Relaxed structures from a DFT study of the reaction SiH2I2(g) → SiH2I* + I* (dissociative adsorption) at the two atoms of one dimer (bare Si and bare Si) on otherwise H-covered Si(001)-2×1

They can include metastable forms and reference structures, such as a clean host or a free molecule. Learned potentials proposed many of the starting structures, and made any amorphous part.

A slab (H48I2Si113), relaxed in r2SCAN+rVV10 with the first 64 atoms held:
163
Lattice="15.3748 0 0 0 15.3748 0 0 0 27.5" pbc="T T F"
H 1.922 0.789 6
H 5.766 0.789 6
H 9.609 0.789 6
H 13.453 0.789 6
H 1.922 3.055 6
H 5.766 3.055 6
H 9.609 3.055 6
H 13.453 3.055 6
H 1.922 4.633 6
H 5.766 4.633 6
H 9.609 4.633 6
H 13.453 4.633 6
H 1.922 6.899 6
H 5.766 6.899 6
H 9.609 6.899 6
H 13.453 6.899 6
H 1.922 8.476 6
H 5.766 8.476 6
H 9.609 8.476 6
H 13.453 8.476 6
H 1.922 10.742 6
H 5.766 10.742 6
H 9.609 10.742 6
H 13.453 10.742 6
H 1.922 12.32 6
H 5.766 12.32 6
H 9.609 12.32 6
H 13.453 12.32 6
H 1.922 14.586 6
H 5.766 14.586 6
H 9.609 14.586 6
H 13.453 14.586 6
Si 1.922 1.922 6.968
Si 5.766 1.922 6.968
Si 9.609 1.922 6.968
Si 13.453 1.922 6.968
Si 1.922 5.766 6.968
Si 5.766 5.766 6.968
Si 9.609 5.766 6.968
Si 13.453 5.766 6.968
Si 1.922 9.609 6.968
Si 5.766 9.609 6.968
Si 9.609 9.609 6.968
Si 13.453 9.609 6.968
Si 1.922 13.453 6.968
Si 5.766 13.453 6.968
Si 9.609 13.453 6.968
Si 13.453 13.453 6.968
Si 0 1.922 8.327
Si 3.844 1.922 8.327
Si 7.687 1.922 8.327
Si 11.531 1.922 8.327
Si 0 5.766 8.327
Si 3.844 5.766 8.327
Si 7.687 5.766 8.327
Si 11.531 5.766 8.327
Si 0 9.609 8.327
Si 3.844 9.609 8.327
Si 7.687 9.609 8.327
Si 11.531 9.609 8.327
Si 0 13.453 8.327
Si 3.844 13.453 8.327
Si 7.687 13.453 8.327
Si 11.531 13.453 8.327
Si 3.875 0 9.683
Si 7.654 0 9.684
Si 11.562 0 9.684
Si 15.34 0 9.686
Si 3.881 3.845 9.687
Si 7.652 3.843 9.683
Si 11.566 3.842 9.681
Si 15.345 3.843 9.684
Si 3.879 7.687 9.685
Si 7.649 7.687 9.684
Si 11.557 7.687 9.684
Si 15.343 7.687 9.683
Si 3.882 11.529 9.687
Si 7.653 11.532 9.684
Si 11.566 11.532 9.681
Si 15.345 11.532 9.683
Si 9.61 3.837 10.949
Si 1.921 0 10.958
Si 9.608 -0.001 10.959
Si 1.924 3.845 10.959
Si 1.923 7.687 10.958
Si 9.602 7.686 10.958
Si 1.925 11.53 10.959
Si 9.611 11.537 10.95
Si 5.763 -0.001 11.124
Si 13.45 0 11.128
Si 13.454 3.84 11.122
Si 5.77 3.853 11.135
Si 5.763 7.687 11.133
Si 13.45 7.687 11.119
Si 5.77 11.523 11.136
Si 13.454 11.535 11.122
Si 1.921 1.922 12.274
Si 9.607 1.922 12.271
Si 1.924 5.767 12.276
Si 9.57 5.758 12.266
Si 1.925 9.608 12.275
Si 9.572 9.615 12.265
Si 1.922 13.453 12.274
Si 9.605 13.452 12.274
Si 5.763 1.922 12.523
Si 13.45 1.923 12.531
Si 5.784 5.774 12.546
Si 13.457 5.766 12.519
Si 5.784 9.602 12.545
Si 13.46 9.609 12.516
Si 5.766 13.452 12.526
Si 13.45 13.452 12.531
Si 11.413 5.735 13.735
Si 11.417 9.646 13.733
Si 0.108 1.922 13.768
Si 3.734 1.923 13.767
Si 7.792 1.924 13.761
Si 11.416 1.924 13.77
Si 0.108 5.764 13.769
Si 3.739 5.769 13.769
Si 7.809 5.841 13.809
Si 7.809 9.54 13.806
Si 0.109 9.611 13.767
Si 3.74 9.607 13.769
Si 7.793 13.447 13.769
Si 0.108 13.454 13.767
Si 3.735 13.452 13.767
Si 11.417 13.452 13.77
Si 10.555 7.692 14.7
Si 0.718 0 14.987
Si 3.126 0 14.986
Si 8.397 0.001 14.983
Si 10.805 0.001 14.989
Si 0.718 3.843 14.988
Si 3.127 3.846 14.986
Si 10.78 3.842 14.986
Si 8.371 3.862 14.968
Si 0.716 7.688 14.985
Si 3.125 7.688 14.991
Si 0.719 11.532 14.987
Si 3.127 11.529 14.986
Si 8.375 11.509 14.978
Si 10.783 11.535 14.987
Si 8.242 7.693 15.256
H 0.182 0 16.381
H 3.659 0.001 16.381
H 7.864 0.004 16.378
H 11.341 0.002 16.383
H 0.181 3.845 16.382
H 3.659 3.843 16.382
H 7.854 3.821 16.371
H 11.33 3.872 16.377
H 0.171 7.689 16.379
H 3.652 7.688 16.388
H 0.181 11.529 16.38
H 3.658 11.532 16.382
H 7.865 11.531 16.382
H 11.34 11.506 16.374
I 11.82 7.7 17.229
H 9.324 5.655 17.319
Si 9.784 6.675 18.274
H 8.857 7.775 18.572
I 10.508 5.609 20.346

A slab (H48I2Si113), relaxed in r2SCAN+rVV10 with the first 64 atoms held:
163
Lattice="15.3748 0 0 0 15.3748 0 0 0 27.5" pbc="T T F"
H 1.922 0.789 6
H 5.766 0.789 6
H 9.609 0.789 6
H 13.453 0.789 6
H 1.922 3.055 6
H 5.766 3.055 6
H 9.609 3.055 6
H 13.453 3.055 6
H 1.922 4.633 6
H 5.766 4.633 6
H 9.609 4.633 6
H 13.453 4.633 6
H 1.922 6.899 6
H 5.766 6.899 6
H 9.609 6.899 6
H 13.453 6.899 6
H 1.922 8.476 6
H 5.766 8.476 6
H 9.609 8.476 6
H 13.453 8.476 6
H 1.922 10.742 6
H 5.766 10.742 6
H 9.609 10.742 6
H 13.453 10.742 6
H 1.922 12.32 6
H 5.766 12.32 6
H 9.609 12.32 6
H 13.453 12.32 6
H 1.922 14.586 6
H 5.766 14.586 6
H 9.609 14.586 6
H 13.453 14.586 6
Si 1.922 1.922 6.968
Si 5.766 1.922 6.968
Si 9.609 1.922 6.968
Si 13.453 1.922 6.968
Si 1.922 5.766 6.968
Si 5.766 5.766 6.968
Si 9.609 5.766 6.968
Si 13.453 5.766 6.968
Si 1.922 9.609 6.968
Si 5.766 9.609 6.968
Si 9.609 9.609 6.968
Si 13.453 9.609 6.968
Si 1.922 13.453 6.968
Si 5.766 13.453 6.968
Si 9.609 13.453 6.968
Si 13.453 13.453 6.968
Si 0 1.922 8.327
Si 3.844 1.922 8.327
Si 7.687 1.922 8.327
Si 11.531 1.922 8.327
Si 0 5.766 8.327
Si 3.844 5.766 8.327
Si 7.687 5.766 8.327
Si 11.531 5.766 8.327
Si 0 9.609 8.327
Si 3.844 9.609 8.327
Si 7.687 9.609 8.327
Si 11.531 9.609 8.327
Si 0 13.453 8.327
Si 3.844 13.453 8.327
Si 7.687 13.453 8.327
Si 11.531 13.453 8.327
Si 3.876 0 9.683
Si 7.654 0 9.685
Si 11.562 0 9.685
Si 15.34 0 9.686
Si 3.882 3.845 9.687
Si 7.653 3.843 9.683
Si 11.566 3.842 9.681
Si 15.345 3.843 9.683
Si 3.879 7.687 9.685
Si 7.649 7.687 9.683
Si 11.558 7.687 9.683
Si 15.344 7.687 9.683
Si 3.882 11.53 9.687
Si 7.653 11.532 9.683
Si 11.566 11.532 9.681
Si 15.345 11.531 9.683
Si 9.611 3.836 10.95
Si 1.921 0 10.958
Si 9.608 0 10.961
Si 1.924 3.844 10.959
Si 1.923 7.687 10.958
Si 9.603 7.687 10.956
Si 1.925 11.53 10.959
Si 9.611 11.538 10.95
Si 5.764 0 11.125
Si 13.45 0 11.128
Si 13.454 3.839 11.122
Si 5.77 3.852 11.135
Si 5.763 7.687 11.132
Si 13.451 7.687 11.118
Si 5.77 11.523 11.135
Si 13.454 11.535 11.122
Si 1.922 1.922 12.274
Si 9.605 1.923 12.275
Si 1.925 5.766 12.275
Si 9.573 5.759 12.263
Si 1.925 9.608 12.275
Si 9.573 9.615 12.264
Si 1.922 13.453 12.274
Si 9.605 13.452 12.275
Si 5.765 1.922 12.526
Si 13.45 1.923 12.531
Si 5.783 5.773 12.544
Si 13.459 5.766 12.516
Si 5.784 9.602 12.544
Si 13.459 9.608 12.516
Si 5.766 13.452 12.526
Si 13.45 13.452 12.531
Si 11.417 5.732 13.732
Si 11.418 9.643 13.733
Si 0.108 1.921 13.768
Si 3.735 1.922 13.767
Si 7.793 1.927 13.769
Si 11.417 1.924 13.771
Si 0.109 5.763 13.767
Si 3.739 5.768 13.768
Si 7.809 5.835 13.802
Si 7.81 9.539 13.803
Si 0.109 9.611 13.767
Si 3.739 9.606 13.769
Si 7.793 13.447 13.769
Si 0.108 13.453 13.768
Si 3.735 13.452 13.768
Si 11.417 13.451 13.772
Si 10.562 7.688 14.702
Si 0.718 0 14.988
Si 3.126 0 14.986
Si 8.398 0 14.985
Si 10.806 0 14.989
Si 0.718 3.843 14.987
Si 3.127 3.846 14.986
Si 10.784 3.844 14.987
Si 8.376 3.867 14.976
Si 0.714 7.687 14.984
Si 3.123 7.687 14.99
Si 0.719 11.532 14.987
Si 3.127 11.529 14.986
Si 8.376 11.508 14.976
Si 10.784 11.531 14.987
Si 8.245 7.687 15.24
H 0.182 0 16.381
H 3.66 0 16.381
H 7.866 -0.001 16.38
H 11.341 0 16.384
H 0.181 3.845 16.381
H 3.658 3.843 16.382
H 7.864 3.845 16.38
H 11.337 3.877 16.375
H 0.168 7.687 16.377
H 3.647 7.687 16.389
H 0.181 11.528 16.381
H 3.658 11.532 16.382
H 7.865 11.528 16.38
H 11.337 11.5 16.376
I 11.786 7.68 17.235
H 8.937 9.002 18.077
H 8.9 6.49 18.153
Si 9.596 7.746 18.462
I 10.177 7.806 20.838

A slab (H48I2Si113), relaxed in r2SCAN+rVV10 with the first 64 atoms held:
163
Lattice="15.3748 0 0 0 15.3748 0 0 0 27.5" pbc="T T F"
H 1.922 0.789 6
H 5.766 0.789 6
H 9.609 0.789 6
H 13.453 0.789 6
H 1.922 3.055 6
H 5.766 3.055 6
H 9.609 3.055 6
H 13.453 3.055 6
H 1.922 4.633 6
H 5.766 4.633 6
H 9.609 4.633 6
H 13.453 4.633 6
H 1.922 6.899 6
H 5.766 6.899 6
H 9.609 6.899 6
H 13.453 6.899 6
H 1.922 8.476 6
H 5.766 8.476 6
H 9.609 8.476 6
H 13.453 8.476 6
H 1.922 10.742 6
H 5.766 10.742 6
H 9.609 10.742 6
H 13.453 10.742 6
H 1.922 12.32 6
H 5.766 12.32 6
H 9.609 12.32 6
H 13.453 12.32 6
H 1.922 14.586 6
H 5.766 14.586 6
H 9.609 14.586 6
H 13.453 14.586 6
Si 1.922 1.922 6.968
Si 5.766 1.922 6.968
Si 9.609 1.922 6.968
Si 13.453 1.922 6.968
Si 1.922 5.766 6.968
Si 5.766 5.766 6.968
Si 9.609 5.766 6.968
Si 13.453 5.766 6.968
Si 1.922 9.609 6.968
Si 5.766 9.609 6.968
Si 9.609 9.609 6.968
Si 13.453 9.609 6.968
Si 1.922 13.453 6.968
Si 5.766 13.453 6.968
Si 9.609 13.453 6.968
Si 13.453 13.453 6.968
Si 0 1.922 8.327
Si 3.844 1.922 8.327
Si 7.687 1.922 8.327
Si 11.531 1.922 8.327
Si 0 5.766 8.327
Si 3.844 5.766 8.327
Si 7.687 5.766 8.327
Si 11.531 5.766 8.327
Si 0 9.609 8.327
Si 3.844 9.609 8.327
Si 7.687 9.609 8.327
Si 11.531 9.609 8.327
Si 0 13.453 8.327
Si 3.844 13.453 8.327
Si 7.687 13.453 8.327
Si 11.531 13.453 8.327
Si 3.875 0 9.683
Si 7.654 0 9.684
Si 11.562 0 9.685
Si 15.34 0 9.686
Si 3.882 3.845 9.688
Si 7.653 3.843 9.683
Si 11.566 3.842 9.681
Si 15.345 3.844 9.684
Si 3.879 7.687 9.685
Si 7.649 7.687 9.684
Si 11.557 7.687 9.684
Si 15.343 7.687 9.684
Si 3.882 11.529 9.687
Si 7.652 11.533 9.682
Si 11.567 11.533 9.68
Si 15.345 11.531 9.684
Si 9.612 3.837 10.949
Si 9.611 11.541 10.945
Si 1.921 0 10.959
Si 9.609 0 10.96
Si 1.925 3.844 10.958
Si 1.923 7.687 10.958
Si 9.602 7.686 10.959
Si 1.925 11.53 10.958
Si 5.763 -0.001 11.124
Si 13.449 0 11.129
Si 13.453 3.84 11.124
Si 5.771 3.853 11.136
Si 5.764 7.687 11.133
Si 13.449 7.687 11.119
Si 5.771 11.522 11.136
Si 13.454 11.534 11.123
Si 1.921 1.922 12.275
Si 9.607 1.923 12.272
Si 1.926 5.766 12.275
Si 9.572 5.757 12.267
Si 1.926 9.608 12.275
Si 9.572 9.62 12.258
Si 1.921 13.452 12.274
Si 9.605 13.452 12.274
Si 5.765 1.922 12.523
Si 13.449 1.924 12.533
Si 5.786 5.774 12.547
Si 13.455 5.767 12.521
Si 5.786 9.601 12.545
Si 13.456 9.607 12.518
Si 5.765 13.452 12.525
Si 13.45 13.452 12.531
Si 11.413 5.732 13.743
Si 11.411 9.641 13.732
Si 0.108 1.922 13.768
Si 3.735 1.923 13.767
Si 7.793 1.926 13.762
Si 11.415 1.926 13.773
Si 0.11 5.763 13.766
Si 3.74 5.768 13.768
Si 7.811 5.837 13.811
Si 7.814 9.536 13.801
Si 0.109 9.611 13.766
Si 3.74 9.606 13.768
Si 7.792 13.447 13.768
Si 0.108 13.453 13.768
Si 3.735 13.452 13.767
Si 11.416 13.451 13.771
Si 10.533 7.689 14.686
Si 0.718 0 14.987
Si 3.126 0 14.986
Si 8.397 0.001 14.981
Si 10.805 0 14.988
Si 0.719 3.843 14.987
Si 3.128 3.846 14.986
Si 10.778 3.842 14.995
Si 8.37 3.861 14.976
Si 0.717 7.687 14.982
Si 3.126 7.687 14.99
Si 0.719 11.531 14.987
Si 3.127 11.529 14.986
Si 8.373 11.507 14.974
Si 10.78 11.531 14.985
Si 8.234 7.691 15.256
H 0.182 0 16.381
H 3.659 0 16.381
H 7.864 0.003 16.377
H 11.339 0 16.383
H 0.181 3.848 16.381
H 3.659 3.844 16.382
H 7.843 3.818 16.374
H 11.332 3.87 16.383
H 0.175 7.685 16.377
H 3.65 7.688 16.388
H 0.181 11.528 16.381
H 3.658 11.532 16.382
H 7.863 11.527 16.38
H 11.332 11.499 16.375
I 11.999 7.732 17.193
H 9.138 9.001 17.969
Si 9.997 8.014 18.649
I 8.882 5.899 18.963
H 10.561 8.484 19.93
